Relaxed structures: Fm-3m ScS(100) on Fd-3m LaNi2(100)

2 cells of ScS(100) on 1 of LaNi2(100), with [010] along [011]; the film is strained by −1.1% and −1.1% in the plane and +0.5% along its normal. The learned potential PET-MAD placed the film on the substrate, for up to three pairs of terminations. DFT then relaxed up to 6 Å on each side of the interface, with the rest of the substrate held and the rest of the film rigid, and the same atoms of each slab alone.

The interface (7 La, 14 Ni, 10 S and 10 Sc atoms), relaxed in r2SCAN+rVV10:
41
Lattice="5.1454 0 0 0 5.1454 0 0 0 38.4" pbc="T T F"
La 2.571 5.134 7.012
Ni 0 1.243 8.1
Ni 0 3.894 8.107
La 2.573 2.563 8.874
Ni 1.337 5.142 9.765
Ni 3.805 5.142 9.767
La 0.002 2.573 10.708
Ni 2.574 1.291 11.594
Ni 2.574 3.853 11.592
La 0 0 12.495
Ni 1.286 2.573 13.405
Ni 3.859 2.573 13.405
La 2.572 0.001 14.356
Ni 5.142 1.294 15.181
Ni 5.142 3.851 15.181
La 2.566 2.574 16.191
Ni 1.222 5.145 16.959
Ni 3.917 5.145 16.961
La 5.136 2.57 18.125
Ni 2.567 1.187 18.71
Ni 2.567 3.954 18.709
S 2.549 5.145 20.746
Sc 2.554 2.572 20.949
Sc 5.121 5.144 20.949
S 5.127 2.572 20.998
Sc 2.55 5.144 23.409
S 2.55 2.571 23.548
Sc 5.123 2.571 23.539
S 5.122 5.144 23.513
Sc 2.55 2.572 26.131
S 5.122 2.572 26.131
S 2.55 5.144 26.131
Sc 5.122 5.144 26.131
S 2.547 2.566 28.678
S 5.12 5.139 28.678
Sc 5.121 2.566 28.767
Sc 2.549 5.139 28.767
Sc 2.546 2.568 31.143
Sc 5.119 5.141 31.143
S 5.119 2.568 31.468
S 2.546 5.14 31.468

The strained slab of Fm-3m ScS(100) alone (10 S and 10 Sc atoms), relaxed in r2SCAN+rVV10:
20
Lattice="5.1454 0 0 0 5.1454 0 0 0 24" pbc="T T F"
S 5.115 2.571 6.611
S 2.543 5.143 6.611
Sc 2.543 2.571 6.974
Sc 5.115 5.143 6.974
Sc 5.116 2.571 9.312
Sc 2.544 5.143 9.312
S 2.544 2.571 9.456
S 5.116 5.143 9.456
S 2.545 0.001 12.005
Sc 5.117 0.001 12.005
Sc 2.545 2.574 12.005
S 5.117 2.574 12.005
S 2.542 2.568 14.551
Sc 5.116 2.568 14.641
Sc 2.544 5.141 14.641
S 5.115 5.141 14.551
Sc 2.541 2.57 17.016
Sc 5.114 5.143 17.016
S 5.114 2.57 17.341
S 2.541 5.142 17.341

The interface (7 La, 14 Ni, 10 S and 10 Sc atoms), relaxed in r2SCAN+rVV10:
41
Lattice="5.1454 0 0 0 5.1454 0 0 0 38.4" pbc="T T F"
La 2.554 2.595 6.506
Ni 2.533 0.008 6.978
La 5.144 0.013 8.81
Ni 2.575 1.357 8.894
Ni 2.577 3.792 8.896
Ni 1.204 2.573 10.481
Ni 3.943 2.573 10.48
La 2.569 5.143 11.265
Ni 5.144 1.255 12.195
Ni 0 3.892 12.199
La 2.573 2.573 13.09
Ni 1.276 0.033 14.018
Ni 3.868 0.033 14.018
La 5.145 2.659 14.904
Ni 2.572 1.246 15.792
Ni 2.572 3.895 15.752
La 0 0.131 16.832
Ni 1.364 2.567 17.487
Ni 3.78 2.567 17.486
La 2.573 4.897 18.653
Ni 5.144 3.196 19.354
S 5.142 2.539 21.386
Sc 5.142 5.125 21.424
S 2.57 0.041 21.462
Sc 2.569 2.602 21.451
Sc 2.568 0.028 24.018
S 5.141 0.024 24.021
S 2.568 2.601 24.021
Sc 5.141 2.603 23.957
S 2.568 0.017 26.628
Sc 5.14 0.017 26.628
Sc 2.568 2.59 26.628
S 5.14 2.59 26.628
S 5.138 0.011 29.175
S 2.565 2.584 29.175
Sc 2.567 0.012 29.264
Sc 5.139 2.584 29.264
Sc 5.137 0.014 31.639
Sc 2.564 2.586 31.639
S 2.564 0.013 31.965
S 5.137 2.586 31.965

The interface (7 La, 14 Ni, 10 S and 10 Sc atoms), relaxed in r2SCAN+rVV10:
41
Lattice="5.1454 0 0 0 5.1454 0 0 0 38.4" pbc="T T F"
Ni 0.004 1.285 6.836
Ni 0.002 3.862 6.839
La 2.572 2.581 6.878
Ni 1.368 0.001 8.363
Ni 3.78 0 8.364
La 0.001 2.571 9.169
Ni 2.575 1.32 10.09
Ni 2.573 3.825 10.088
La 0.002 5.143 10.978
Ni 1.286 2.573 11.9
Ni 3.859 2.573 11.9
La 2.573 0 12.81
Ni 0.032 1.29 13.695
Ni 0.035 3.847 13.696
La 2.668 2.571 14.62
Ni 3.865 5.131 15.441
Ni 1.228 5.144 15.495
La 0.114 2.558 16.501
Ni 2.518 1.301 17.164
Ni 2.489 3.949 17.242
La 4.649 5.102 18.257
S 2.11 2.118 21.031
S 4.676 4.728 21.09
Sc 4.682 2.168 21.219
Sc 2.104 4.678 21.183
Sc 2.112 2.12 23.672
S 4.686 2.134 23.743
S 2.115 4.695 23.733
Sc 4.687 4.71 23.678
S 2.117 2.129 26.328
Sc 4.689 2.129 26.328
Sc 2.117 4.702 26.328
S 4.689 4.702 26.328
S 4.687 2.123 28.874
S 2.114 4.696 28.874
Sc 2.116 2.123 28.963
Sc 4.688 4.696 28.963
Sc 4.686 2.125 31.339
Sc 2.113 4.698 31.339
S 2.113 2.125 31.664
S 4.686 4.697 31.664
